Relaxed point defects in Cu2Ga2Al4TeS9 (P1)

Each is one defect in a periodic cell, named by the atoms that it adds and removes. Nearby atoms may have rearranged, and its site needn't be the most stable one. Unless it was free, the lattice is the bulk crystal's, which may come from another functional.

One S vacancy (Al12Cu6Ga6S26Te3, charge +2), loosely relaxed in r2SCAN:
53
Lattice="0.1305 -8.6415 -4.9327 -0.0336 2.1955 -9.829 11.8851 -0.0358 0.0046" pbc="T T T"
S 4.467 -5.208 -13.93
S 7.776 -6.447 -13.246
Al 2.727 -4.287 -12.78
Al 9.491 -6.42 -11.815
S 6.574 -3.199 -11.629
Ga 1.341 -0.944 -11.323
S 10.131 -4.367 -11.227
S 1.975 -5.31 -10.943
Al 4.908 -2.027 -10.727
S 5.516 0.113 -10.455
S 5.529 -6.387 -10.399
Cu 8.374 -3.35 -10.23
S 8.904 -7.503 -9.823
S 8.856 -1.085 -9.678
Cu 3.739 -5.31 -9.492
Cu 3.762 1.168 -9.446
Te 0.578 -2.402 -9.337
S 4.307 -3.167 -8.895
Al 7.07 -6.395 -8.794
Al 6.954 0.097 -8.762
Ga 10.675 -7.546 -8.292
S 7.696 -4.316 -8.283
Ga 10.599 -1.138 -8.064
S 11.184 -5.348 -7.808
Al 2.685 -2.157 -7.785
S 11.165 1.094 -7.834
S 3.027 -6.421 -7.55
S 3.082 0.117 -7.439
S 6.484 -7.567 -6.962
S 6.39 -1.091 -6.953
Al 9.335 -4.326 -6.811
Ga 1.241 -5.241 -6.521
Ga 1.235 1.24 -6.511
S 9.993 -2.253 -6.208
Al 4.806 -6.329 -6.126
S 1.948 -3.2 -5.936
Cu 8.303 -0.823 -5.885
Al 4.854 0.135 -5.843
S 5.531 -4.355 -5.413
Cu 8.086 -7.421 -5.336
S 8.832 -5.299 -4.75
Te 0.637 -6.701 -4.501
Cu 3.744 -3.25 -4.514
Te 0.509 -0.254 -4.515
Al 6.526 -5.719 -3.951
S 4.3 -1.06 -4.027
Ga 10.614 -5.446 -3.275
Al 2.624 -0.075 -2.963
S 11.278 -3.194 -2.84
S 3.174 -4.254 -2.483
S 9.724 0.048 -1.507
Al 9.92 -2.099 -1.445
S 1.946 -1.018 -1.034

One S vacancy (Al12Cu6Ga6S26Te3, charge -2), loosely relaxed in r2SCAN:
53
Lattice="0.1305 -8.6415 -4.9327 -0.0336 2.1955 -9.829 11.8851 -0.0358 0.0046" pbc="T T T"
S 4.315 -5.298 -13.819
S 7.827 -6.521 -13.252
Al 2.687 -4.233 -12.735
Al 9.502 -6.432 -11.796
S 6.553 -3.221 -11.817
S 10.107 -4.391 -11.233
S 2.004 -5.374 -10.897
Al 4.934 -2.048 -10.795
S 5.538 -6.436 -10.338
Cu 8.294 -3.332 -10.311
S 5.479 0.076 -10.323
S 8.817 -1.112 -9.728
Te 0.599 -2.265 -9.552
Cu 3.749 -5.347 -9.409
Cu 3.687 1.149 -9.408
S 4.349 -3.178 -8.931
Al 7.1 -6.489 -8.742
Al 7.025 0.026 -8.724
S 7.746 -4.397 -8.329
Ga 10.655 -7.693 -8.221
Ga 10.626 -1.174 -8.228
Al 2.632 -2.17 -7.945
S 11.242 -5.476 -7.808
S 11.169 1.067 -7.791
S 3.145 -6.373 -7.391
S 3.087 0.066 -7.409
S 6.55 -7.593 -6.87
Al 9.41 -4.378 -6.86
S 6.444 -1.085 -6.865
Ga 1.228 1.193 -6.498
Ga 1.264 -5.274 -6.417
S 10.012 -2.274 -6.353
S 1.972 -3.172 -6.045
Al 4.95 -6.389 -5.838
Al 4.85 0.086 -5.819
Cu 8.391 -7.732 -5.456
S 5.472 -4.265 -5.475
Cu 8.221 -1.157 -5.418
S 8.86 -5.459 -4.897
S 8.786 1.052 -4.866
Cu 3.68 -3.236 -4.468
Te 0.572 -0.27 -4.47
Te 0.454 -6.345 -4.251
S 4.235 -1.036 -3.984
Al 7.056 -4.343 -3.911
S 7.654 -2.23 -3.471
Ga 10.374 -4.802 -2.952
Al 2.644 0.01 -2.814
S 3.207 -4.264 -2.434
Ga 0.945 -2.844 -2.117
Al 9.381 -2.507 -2.087
S 9.98 -0.338 -1.525
S 1.939 -0.935 -0.981

One S vacancy (Al12Cu6Ga6S26Te3, charge +1, atomic moments summing to 0.4 μB), loosely relaxed in r2SCAN:
53
Lattice="0.1305 -8.6415 -4.9327 -0.0336 2.1955 -9.829 11.8851 -0.0358 0.0046" pbc="T T T"
S 4.458 -5.202 -13.927
S 7.765 -6.458 -13.254
Al 2.708 -4.26 -12.794
Al 9.482 -6.41 -11.826
S 6.564 -3.188 -11.636
S 10.123 -4.359 -11.26
Ga 1.188 -0.906 -11.318
S 1.974 -5.311 -10.96
Al 4.882 -2.025 -10.743
S 5.518 0.103 -10.45
S 5.522 -6.39 -10.407
Cu 8.379 -3.322 -10.244
S 8.908 -7.49 -9.832
S 8.881 -1.077 -9.683
Cu 3.732 -5.306 -9.503
Cu 3.782 1.169 -9.429
Te 0.563 -2.418 -9.316
S 4.306 -3.167 -8.897
Al 7.071 -6.402 -8.804
Al 7.011 0.062 -8.799
S 7.706 -4.324 -8.3
Ga 10.651 -7.552 -8.246
Ga 10.548 -1.173 -8.052
S 11.172 -5.337 -7.817
Al 2.669 -2.167 -7.796
S 11.147 1.077 -7.815
S 3.018 -6.413 -7.559
S 3.07 0.11 -7.442
S 6.457 -7.565 -6.974
S 6.401 -1.088 -6.967
Al 9.322 -4.331 -6.799
Ga 1.218 -5.245 -6.519
Ga 1.219 1.238 -6.511
S 9.983 -2.272 -6.169
Al 4.791 -6.327 -6.128
S 1.957 -3.211 -5.937
Cu 8.305 -0.822 -5.877
Al 4.859 0.13 -5.871
S 5.518 -4.361 -5.406
Cu 8.07 -7.421 -5.347
S 8.818 -5.311 -4.754
Te 0.627 -6.746 -4.526
Cu 3.73 -3.272 -4.479
Te 0.497 -0.233 -4.509
S 4.301 -1.065 -4.056
Al 6.528 -5.739 -3.957
Ga 10.635 -5.412 -3.299
Al 2.636 -0.072 -2.982
S 11.271 -3.212 -2.934
S 3.125 -4.243 -2.45
S 9.632 0.038 -1.559
Al 10.42 -1.996 -1.118
S 2.012 -1.019 -1.058

One S vacancy (Al12Cu6Ga6S26Te3, charge -1, atomic moments summing to 0.6 μB), loosely relaxed in r2SCAN:
53
Lattice="0.1305 -8.6415 -4.9327 -0.0336 2.1955 -9.829 11.8851 -0.0358 0.0046" pbc="T T T"
S 4.28 -5.323 -13.845
S 7.818 -6.501 -13.259
Al 2.651 -4.273 -12.742
Al 9.496 -6.392 -11.81
S 6.521 -3.235 -11.824
S 10.095 -4.329 -11.266
S 1.978 -5.389 -10.89
Al 4.941 -2.049 -10.774
S 5.539 -6.426 -10.342
Cu 8.275 -3.323 -10.325
S 5.471 0.079 -10.334
S 8.922 -7.563 -9.816
S 8.799 -1.098 -9.755
Te 0.573 -2.333 -9.49
Cu 3.735 -5.363 -9.417
Cu 3.664 1.138 -9.425
S 4.339 -3.195 -8.934
Al 7.105 -6.471 -8.745
Al 7.016 0.045 -8.723
S 7.743 -4.376 -8.331
Ga 10.643 -7.675 -8.226
Ga 10.581 -1.131 -8.241
Al 2.661 -2.172 -7.911
S 11.241 -5.466 -7.812
S 11.165 1.088 -7.813
S 3.138 -6.403 -7.393
S 3.08 0.062 -7.402
S 6.571 -7.588 -6.871
Al 9.408 -4.359 -6.864
S 6.445 -1.086 -6.873
Ga 1.206 1.174 -6.499
Ga 1.266 -5.288 -6.433
S 10.016 -2.251 -6.369
S 1.956 -3.182 -6.038
Al 4.959 -6.395 -5.852
Al 4.867 0.094 -5.817
S 5.471 -4.27 -5.476
Cu 8.401 -7.698 -5.446
Cu 8.223 -1.154 -5.416
S 8.889 -5.424 -4.872
Cu 3.687 -3.216 -4.497
Te 0.544 -0.297 -4.469
Te 0.445 -6.378 -4.279
S 4.259 -1.038 -3.98
Al 7.051 -4.341 -3.905
S 7.649 -2.224 -3.467
Ga 10.451 -4.769 -2.998
Al 2.632 -0.009 -2.864
S 3.208 -4.272 -2.466
Al 9.37 -2.437 -2.076
Ga 1.166 -3.029 -1.826
S 9.997 -0.301 -1.508
S 1.923 -0.989 -1.005

One S vacancy (Al12Cu6Ga6S26Te3, charge -3, atomic moments summing to 0.5 μB), loosely relaxed in r2SCAN:
53
Lattice="0.1305 -8.6415 -4.9327 -0.0336 2.1955 -9.829 11.8851 -0.0358 0.0046" pbc="T T T"
S 4.364 -5.319 -13.826
S 7.798 -6.551 -13.256
Al 2.714 -4.251 -12.771
Al 9.47 -6.48 -11.792
S 6.586 -3.235 -11.806
S 10.113 -4.489 -11.2
S 2.005 -5.386 -10.926
Al 4.916 -2.088 -10.842
S 5.528 -6.451 -10.347
Cu 8.328 -3.355 -10.304
S 5.464 0.034 -10.327
S 8.817 -1.117 -9.728
Te 0.579 -2.217 -9.634
Cu 3.735 -5.355 -9.422
Cu 3.681 1.145 -9.438
S 4.338 -3.188 -8.947
Al 7.094 -6.5 -8.747
Al 7.025 -0.011 -8.738
S 7.74 -4.411 -8.325
Ga 10.635 -7.61 -8.191
Ga 10.599 -1.218 -8.241
Al 2.602 -2.179 -7.996
S 11.258 -5.398 -7.845
S 11.141 1.025 -7.791
S 3.165 -6.361 -7.394
S 3.071 0.052 -7.423
S 6.5 -7.6 -6.888
Al 9.405 -4.384 -6.85
S 6.448 -1.097 -6.851
Ga 1.202 1.186 -6.508
Ga 1.263 -5.29 -6.424
S 10.011 -2.284 -6.346
S 1.963 -3.176 -6.08
Al 4.968 -6.359 -5.821
Al 4.837 0.069 -5.829
Cu 8.292 -7.637 -5.431
S 5.518 -4.245 -5.414
Cu 8.219 -1.188 -5.378
S 8.867 -5.448 -4.903
S 8.77 1.032 -4.856
Cu 3.66 -3.255 -4.472
Te 0.545 -0.239 -4.448
Te 0.531 -6.515 -4.331
S 4.22 -1.047 -3.994
Al 7.143 -4.311 -3.858
S 7.854 -2.241 -3.38
Ga 10.502 -4.87 -2.933
Al 2.647 0.017 -2.811
S 3.187 -4.296 -2.446
Ga 0.562 -2.646 -2.113
Al 9.685 -2.394 -2.004
S 9.907 -0.103 -1.455
S 1.924 -0.922 -0.993

One Te vacancy (Al12Cu6Ga6S27Te2, charge +2), relaxed in r2SCAN:
53
Lattice="0.1305 -8.6415 -4.9327 -0.0336 2.1955 -9.829 11.8851 -0.0358 0.0046" pbc="T T T"
S 4.085 -5.36 -14.026
S 7.761 -6.468 -13.242
Al 3.812 -4.372 -12.101
Al 9.462 -6.515 -11.841
S 6.261 -3.283 -11.783
Ga 1.26 -1.025 -11.382
S 10.125 -4.433 -11.231
S 1.967 -5.234 -11.043
Al 4.847 -1.86 -10.667
S 5.503 -6.395 -10.383
Cu 8.27 -3.314 -10.413
S 5.499 0.199 -10.353
S 8.892 -7.572 -9.819
S 8.79 -1.076 -9.785
Cu 3.701 -5.252 -9.522
Cu 3.592 1.036 -9.46
Te 0.548 -2.429 -9.357
S 4.311 -3.128 -8.877
Al 7.104 -6.422 -8.78
Al 6.99 0.07 -8.697
S 7.773 -4.328 -8.376
Ga 10.625 -7.687 -8.261
Ga 10.559 -1.074 -8.221
S 11.185 1.145 -7.876
Al 2.636 -2.14 -7.784
S 11.213 -5.501 -7.668
S 3.18 -6.473 -7.49
S 3.065 0.088 -7.406
Ga 1.439 -5.146 -6.971
S 6.549 -7.572 -6.944
Al 9.389 -4.255 -6.851
S 6.439 -1.087 -6.865
Ga 1.239 1.28 -6.529
S 10.021 -2.192 -6.335
Al 4.996 -6.388 -5.866
S 1.917 -3.264 -5.94
Al 4.852 0.091 -5.831
S 5.478 -4.255 -5.498
Cu 8.283 -7.697 -5.449
Cu 8.193 -1.175 -5.383
S 8.781 -5.457 -4.868
Cu 3.712 -3.227 -4.494
Te 0.527 -0.229 -4.544
S 4.267 -1.066 -3.998
Al 6.939 -4.307 -3.842
S 7.707 -2.259 -3.391
Ga 10.119 -5.23 -3.061
S 11.203 -3.27 -2.919
Al 2.582 -0.11 -2.931
S 3.196 -4.274 -2.449
Al 9.377 -2.134 -1.929
S 10.011 -0.064 -1.401
S 1.831 -1.095 -1.061

One Te vacancy (Al12Cu6Ga6S27Te2, charge -2), loosely relaxed in r2SCAN:
53
Lattice="0.1305 -8.6415 -4.9327 -0.0336 2.1955 -9.829 11.8851 -0.0358 0.0046" pbc="T T T"
S 4.067 -5.232 -13.925
S 7.761 -6.539 -13.255
Al 2.156 -4.129 -13.302
Ga 11.192 -3.618 -13.044
Al 9.411 -6.484 -11.752
S 6.442 -3.241 -11.801
Ga 1.19 -0.826 -11.445
S 1.894 -5.253 -11.224
S 9.988 -4.445 -11.197
Al 4.798 -2.06 -10.852
S 5.382 0.056 -10.353
S 5.544 -6.389 -10.334
Cu 8.2 -3.326 -10.317
S 8.786 -1.09 -9.808
S 8.916 -7.589 -9.731
Cu 3.613 -5.308 -9.652
Te 0.552 -2.35 -9.429
Cu 3.622 1.175 -9.422
S 4.24 -3.184 -8.993
Al 6.969 0.018 -8.77
Al 7.103 -6.456 -8.708
S 7.832 -4.392 -8.276
Ga 10.521 -1.122 -8.24
Ga 10.691 -7.535 -8.139
Al 2.642 -2.167 -7.83
S 11.1 1.1 -7.839
S 3.213 -6.356 -7.516
S 11.396 -5.476 -7.456
S 3.06 0.095 -7.415
S 6.434 -1.077 -6.882
S 6.577 -7.58 -6.843
Al 9.489 -4.399 -6.762
Ga 1.171 1.269 -6.543
S 9.994 -2.224 -6.364
S 1.945 -3.137 -5.975
Al 4.941 -6.382 -5.895
Ga 1.586 -5.449 -5.874
Al 4.864 0.139 -5.842
Cu 8.356 -7.58 -5.367
S 5.541 -4.28 -5.401
Cu 8.206 -1.152 -5.392
S 9.007 -5.431 -4.762
Cu 3.733 -3.158 -4.538
Te 0.541 -0.17 -4.492
S 4.294 -0.991 -3.995
Al 7.157 -4.37 -3.836
S 7.719 -2.232 -3.405
S 11.232 -3.268 -2.889
Al 2.659 0.064 -2.92
S 2.998 -4.229 -2.577
Al 9.435 -2.186 -1.993
S 9.995 -0.099 -1.389
S 1.873 -0.941 -1.062

One Te vacancy (Al12Cu6Ga6S27Te2, charge +1, atomic moments summing to 0.7 μB), loosely relaxed in r2SCAN:
53
Lattice="0.1305 -8.6415 -4.9327 -0.0336 2.1955 -9.829 11.8851 -0.0358 0.0046" pbc="T T T"
S 4.292 -5.44 -13.972
S 7.771 -6.472 -13.237
Al 3.919 -4.419 -12.093
Al 9.463 -6.519 -11.825
S 6.247 -3.285 -11.758
Ga 1.27 -1.049 -11.411
S 10.11 -4.425 -11.235
S 2.024 -5.216 -11.089
Al 4.811 -1.861 -10.664
Cu 8.254 -3.323 -10.4
S 5.509 0.185 -10.368
S 5.409 -6.343 -10.329
S 8.881 -7.562 -9.813
S 8.781 -1.086 -9.794
Cu 3.598 1.025 -9.474
Cu 3.533 -5.281 -9.297
Te 0.542 -2.406 -9.343
S 4.287 -3.105 -8.865
Al 7.091 -6.401 -8.791
Al 6.992 0.071 -8.706
S 7.719 -4.3 -8.378
Ga 10.62 -7.596 -8.223
Ga 10.542 -1.068 -8.217
S 11.186 1.152 -7.854
Al 2.644 -2.096 -7.714
Ga 1.551 -4.818 -7.646
S 11.165 -5.572 -7.355
S 3.072 0.13 -7.408
S 3.185 -6.572 -7.308
S 6.612 -7.582 -6.963
Al 9.372 -4.286 -6.883
S 6.413 -1.049 -6.861
Ga 1.25 1.3 -6.509
S 9.975 -2.2 -6.354
S 1.901 -3.245 -5.965
Al 5.011 -6.442 -5.887
Al 4.827 0.127 -5.816
S 5.471 -4.297 -5.495
Cu 8.324 -7.719 -5.447
Cu 8.168 -1.174 -5.381
S 8.739 -5.474 -4.849
Cu 3.685 -3.243 -4.557
Te 0.52 -0.171 -4.514
S 4.273 -1.087 -4.019
Al 6.922 -4.334 -3.843
S 7.691 -2.282 -3.398
Ga 10.14 -5.257 -3.105
S 11.206 -3.294 -2.948
Al 2.63 -0.094 -2.913
S 3.207 -4.31 -2.469
Al 9.376 -2.168 -1.954
S 10.019 -0.12 -1.421
S 1.856 -1.132 -1.077

One Te vacancy (Al12Cu6Ga6S27Te2, charge -1, atomic moments summing to 0.7 μB), loosely relaxed in r2SCAN:
53
Lattice="0.1305 -8.6415 -4.9327 -0.0336 2.1955 -9.829 11.8851 -0.0358 0.0046" pbc="T T T"
S 4.267 -5.308 -13.931
S 7.76 -6.517 -13.257
Al 2.487 -4.188 -13.199
Al 9.457 -6.457 -11.819
S 6.455 -3.238 -11.793
Ga 1.203 -0.898 -11.397
S 10.071 -4.381 -11.342
S 1.899 -5.244 -11.242
Al 4.839 -2.073 -10.767
Cu 8.282 -3.322 -10.388
S 5.483 -6.391 -10.334
S 5.402 0.051 -10.34
S 8.947 -7.533 -9.781
S 8.797 -1.071 -9.804
Cu 3.586 -5.329 -9.55
Te 0.548 -2.415 -9.391
Cu 3.616 1.133 -9.42
S 4.243 -3.211 -8.922
Al 7.107 -6.436 -8.773
Al 6.974 0.03 -8.749
S 7.875 -4.371 -8.372
Ga 10.692 -7.525 -8.157
Ga 10.537 -1.112 -8.243
S 11.135 1.109 -7.885
Al 2.612 -2.242 -7.757
S 3.129 -6.377 -7.407
S 11.406 -5.478 -7.403
S 3.042 0.044 -7.398
S 6.594 -7.564 -6.911
S 6.445 -1.065 -6.863
Al 9.488 -4.342 -6.822
Ga 1.181 1.259 -6.566
S 9.997 -2.195 -6.358
Al 4.973 -6.381 -5.93
S 1.888 -3.226 -5.89
Al 4.849 0.118 -5.824
Ga 1.449 -5.513 -5.728
Cu 8.328 -7.615 -5.398
S 5.51 -4.264 -5.426
Cu 8.217 -1.109 -5.384
S 8.871 -5.403 -4.86
Cu 3.703 -3.186 -4.51
Te 0.541 -0.143 -4.499
S 4.278 -1.013 -3.974
Al 7.077 -4.31 -3.82
Ga 10.873 -5.585 -3.47
S 7.72 -2.2 -3.405
S 11.242 -3.236 -2.899
Al 2.64 0.033 -2.896
S 3.066 -4.247 -2.515
Al 9.42 -2.169 -1.979
S 9.997 -0.081 -1.404
S 1.863 -0.998 -1.043

One Te vacancy (Al12Cu6Ga6S27Te2, charge -3, atomic moments summing to 0.5 μB), loosely relaxed in r2SCAN:
53
Lattice="0.1305 -8.6415 -4.9327 -0.0336 2.1955 -9.829 11.8851 -0.0358 0.0046" pbc="T T T"
S 4.182 -5.247 -13.857
S 7.803 -6.523 -13.274
Al 2.299 -4.164 -13.106
Al 9.439 -6.443 -11.756
S 6.462 -3.202 -11.803
Ga 1.214 -0.843 -11.425
S 10.04 -4.419 -11.25
S 1.968 -5.314 -11.07
Al 4.843 -2.035 -10.795
S 5.543 -6.399 -10.383
Cu 8.248 -3.327 -10.353
S 5.411 0.087 -10.328
S 8.812 -1.074 -9.822
Cu 3.669 -5.37 -9.517
Te 0.579 -2.359 -9.406
Cu 3.633 1.199 -9.404
S 4.252 -3.188 -8.957
Al 7.006 0.039 -8.766
Al 7.074 -6.449 -8.745
S 7.711 -4.355 -8.341
Ga 10.652 -7.5 -8.191
Ga 10.542 -1.113 -8.247
Al 2.641 -2.201 -7.773
S 11.133 1.105 -7.82
S 11.251 -5.41 -7.658
S 3.184 -6.385 -7.457
S 3.057 0.079 -7.415
S 6.553 -7.56 -6.872
Al 9.389 -4.392 -6.858
S 6.437 -1.069 -6.895
Ga 1.191 1.244 -6.49
S 9.961 -2.234 -6.402
Al 4.906 -6.384 -5.887
S 1.907 -3.141 -5.939
Al 4.852 0.13 -5.854
Ga 1.363 -5.508 -5.702
Cu 8.351 -7.581 -5.417
S 5.477 -4.267 -5.408
Cu 8.201 -1.156 -5.402
S 8.893 -5.391 -4.866
S 8.753 1.056 -4.84
Cu 3.688 -3.147 -4.513
Te 0.515 -0.198 -4.473
S 4.288 -0.985 -3.997
Al 7.118 -4.349 -3.877
Ga 11.314 -5.91 -3.421
S 7.735 -2.226 -3.41
S 11.281 -3.294 -2.897
Al 2.652 0.068 -2.913
S 3.087 -4.192 -2.494
Al 9.483 -2.2 -2.028
S 9.993 -0.091 -1.438
S 1.894 -0.951 -1.047

One Ga vacancy (Al12Cu6Ga5S27Te3, charge -3), loosely relaxed in r2SCAN:
53
Lattice="0.1305 -8.6415 -4.9327 -0.0336 2.1955 -9.829 11.8851 -0.0358 0.0046" pbc="T T T"
S 4.382 -5.319 -13.824
S 7.788 -6.527 -13.256
Al 2.757 -4.253 -12.739
S 3.092 -2.107 -12.258
Al 9.478 -6.462 -11.819
S 6.528 -3.209 -11.779
S 10.055 -4.379 -11.316
S 1.978 -5.365 -10.919
Al 4.829 -2.07 -10.806
S 5.528 -6.427 -10.349
Cu 8.298 -3.272 -10.323
S 5.425 0.049 -10.314
S 8.912 -7.552 -9.801
S 8.806 -1.055 -9.767
Te 0.647 -2.17 -9.566
Cu 3.605 1.171 -9.468
Cu 3.73 -5.325 -9.435
S 4.324 -3.177 -8.895
Al 7.09 -6.461 -8.757
Al 6.991 0.01 -8.744
S 7.777 -4.375 -8.352
Ga 10.656 -1.195 -8.282
Ga 10.678 -7.611 -8.238
Al 2.559 -2.198 -7.915
S 11.261 -5.395 -7.828
S 11.148 1.065 -7.771
S 3.18 -6.389 -7.424
S 3.07 0.066 -7.405
S 6.529 -7.565 -6.892
Al 9.436 -4.316 -6.877
S 6.447 -1.064 -6.85
Ga 1.32 -5.288 -6.477
Ga 1.222 1.185 -6.476
S 9.988 -2.222 -6.369
S 1.971 -3.211 -5.979
Al 4.944 -6.372 -5.836
Al 4.819 0.088 -5.822
Cu 8.293 -7.628 -5.414
S 5.509 -4.256 -5.445
Cu 8.211 -1.147 -5.377
S 8.859 -5.413 -4.897
Te 0.62 -6.728 -4.461
Cu 3.692 -3.268 -4.419
Te 0.574 -0.244 -4.438
S 4.225 -1.045 -3.997
Al 7.05 -4.303 -3.833
S 7.628 -2.19 -3.408
Ga 10.644 -5.321 -3.314
S 11.158 -3.229 -2.845
Al 2.64 -0.062 -2.74
Al 9.38 -2.226 -2.024
S 9.908 -0.088 -1.476
S 1.862 -0.998 -1.011

One Ga vacancy (Al12Cu6Ga5S27Te3, charge -2, atomic moments summing to 0.7 μB), loosely relaxed in r2SCAN:
53
Lattice="0.1305 -8.6415 -4.9327 -0.0336 2.1955 -9.829 11.8851 -0.0358 0.0046" pbc="T T T"
S 4.405 -5.326 -13.798
S 7.792 -6.517 -13.248
Al 2.743 -4.269 -12.722
S 3.117 -2.122 -12.264
Al 9.475 -6.446 -11.802
S 6.543 -3.216 -11.789
S 10.067 -4.363 -11.294
S 1.971 -5.362 -10.89
Al 4.856 -2.09 -10.805
S 5.519 -6.439 -10.324
Cu 8.299 -3.267 -10.31
S 5.429 0.043 -10.294
S 8.908 -7.56 -9.804
S 8.804 -1.044 -9.78
Te 0.704 -2.013 -9.685
Cu 3.619 1.239 -9.536
Cu 3.719 -5.348 -9.399
S 4.332 -3.194 -8.895
Al 7.093 -6.465 -8.745
Al 7.003 0.016 -8.715
S 7.77 -4.374 -8.348
Ga 10.653 -1.145 -8.309
Ga 10.661 -7.608 -8.247
Al 2.591 -2.181 -7.93
S 11.267 -5.391 -7.847
S 11.16 1.094 -7.754
S 3.15 -6.453 -7.397
S 3.086 0.067 -7.372
S 6.531 -7.588 -6.889
Al 9.441 -4.311 -6.89
S 6.442 -1.081 -6.839
Ga 1.303 -5.287 -6.487
Ga 1.229 1.183 -6.45
S 10.031 -2.217 -6.409
S 1.946 -3.202 -6.022
Al 4.954 -6.392 -5.841
Al 4.832 0.073 -5.784
S 5.49 -4.273 -5.451
Cu 8.297 -7.634 -5.412
Cu 8.239 -1.172 -5.407
S 8.863 -5.412 -4.907
Te 0.615 -6.695 -4.464
Cu 3.667 -3.281 -4.439
Te 0.544 -0.278 -4.439
S 4.216 -1.077 -3.96
Al 7.048 -4.302 -3.849
S 7.62 -2.184 -3.436
Ga 10.61 -5.321 -3.302
S 11.14 -3.224 -2.871
Al 2.599 -0.114 -2.755
Al 9.363 -2.212 -2.044
S 9.919 -0.085 -1.475
S 1.83 -1.023 -0.903

One Al vacancy (Al11Cu6Ga6S27Te3, charge -3), loosely relaxed in r2SCAN:
53
Lattice="0.1305 -8.6415 -4.9327 -0.0336 2.1955 -9.829 11.8851 -0.0358 0.0046" pbc="T T T"
S 4.241 -5.303 -13.84
S 7.786 -6.499 -13.262
Al 9.476 -6.458 -11.824
S 6.454 -3.198 -11.805
Ga 1.345 -0.906 -11.454
S 9.991 -4.358 -11.326
S 1.793 -5.366 -10.793
Al 4.776 -2.024 -10.841
S 5.517 -6.381 -10.379
Cu 8.227 -3.25 -10.363
S 5.438 0.059 -10.335
S 8.916 -7.537 -9.803
S 8.794 -1.044 -9.783
Cu 3.626 -5.377 -9.514
Cu 3.679 1.224 -9.475
Te 0.582 -2.383 -9.424
S 4.279 -3.194 -8.967
Al 7.066 -6.44 -8.778
Al 6.966 0.058 -8.74
S 7.772 -4.354 -8.376
Ga 10.575 -1.1 -8.254
Ga 10.685 -7.598 -8.239
S 11.259 -5.413 -7.773
Al 2.67 -2.184 -7.839
S 11.153 1.072 -7.783
S 3.164 -6.401 -7.424
S 3.038 0.072 -7.419
S 6.57 -7.556 -6.926
Al 9.416 -4.349 -6.887
S 6.437 -1.046 -6.861
S 9.97 -2.232 -6.398
Ga 1.216 1.263 -6.373
Ga 1.314 -5.378 -6.339
S 1.954 -3.221 -6.001
Al 4.808 0.149 -5.862
Al 4.938 -6.477 -5.762
S 5.497 -4.291 -5.462
Cu 8.307 -7.618 -5.425
Cu 8.214 -1.115 -5.399
S 8.857 -5.395 -4.887
Cu 3.717 -3.193 -4.485
Te 0.521 -0.34 -4.432
Te 0.972 -6.599 -4.164
S 4.242 -0.986 -4.016
Al 7.023 -4.311 -3.848
Ga 10.727 -5.54 -3.412
S 7.729 -2.214 -3.428
S 11.21 -3.284 -2.861
Al 2.617 0.011 -2.861
S 3.117 -4.193 -2.51
Al 9.415 -2.181 -1.979
S 9.968 -0.075 -1.44
S 1.849 -0.99 -1.014

One Al vacancy (Al11Cu6Ga6S27Te3, charge -2, atomic moments summing to 0.7 μB), loosely relaxed in r2SCAN:
53
Lattice="0.1305 -8.6415 -4.9327 -0.0336 2.1955 -9.829 11.8851 -0.0358 0.0046" pbc="T T T"
S 4.123 -5.237 -13.859
S 7.767 -6.5 -13.257
Al 9.46 -6.461 -11.815
S 6.446 -3.206 -11.802
Ga 1.349 -0.928 -11.44
S 10.008 -4.365 -11.304
S 1.781 -5.361 -10.854
Al 4.759 -2.039 -10.844
S 5.509 -6.389 -10.357
Cu 8.227 -3.268 -10.364
S 5.414 0.061 -10.33
S 8.911 -7.541 -9.791
S 8.785 -1.053 -9.789
Cu 3.588 -5.369 -9.549
Cu 3.699 1.322 -9.517
Te 0.578 -2.386 -9.408
S 4.274 -3.201 -8.965
Al 7.072 -6.44 -8.76
Al 6.965 0.049 -8.736
S 7.784 -4.358 -8.359
Ga 10.681 -7.594 -8.232
Ga 10.559 -1.111 -8.25
S 11.277 -5.412 -7.767
Al 2.668 -2.188 -7.832
S 11.132 1.064 -7.787
S 3.163 -6.401 -7.442
S 3.036 0.071 -7.413
S 6.564 -7.56 -6.897
Al 9.434 -4.346 -6.873
S 6.437 -1.057 -6.862
Ga 1.324 -5.356 -6.361
S 9.981 -2.23 -6.384
Ga 1.193 1.246 -6.397
S 1.968 -3.223 -5.98
Al 4.817 0.139 -5.857
Al 4.939 -6.425 -5.815
S 5.526 -4.278 -5.451
Cu 8.312 -7.614 -5.413
Cu 8.214 -1.119 -5.398
S 8.909 -5.404 -4.861
Cu 3.739 -3.199 -4.473
Te 0.511 -0.333 -4.441
Te 0.941 -6.678 -4.23
S 4.266 -0.997 -4.008
Al 7.059 -4.312 -3.832
Ga 10.761 -5.513 -3.351
S 7.74 -2.211 -3.416
S 11.238 -3.274 -2.865
Al 2.62 0.002 -2.902
S 3.1 -4.216 -2.52
Al 9.423 -2.178 -1.968
S 9.979 -0.072 -1.427
S 1.862 -0.996 -1.044
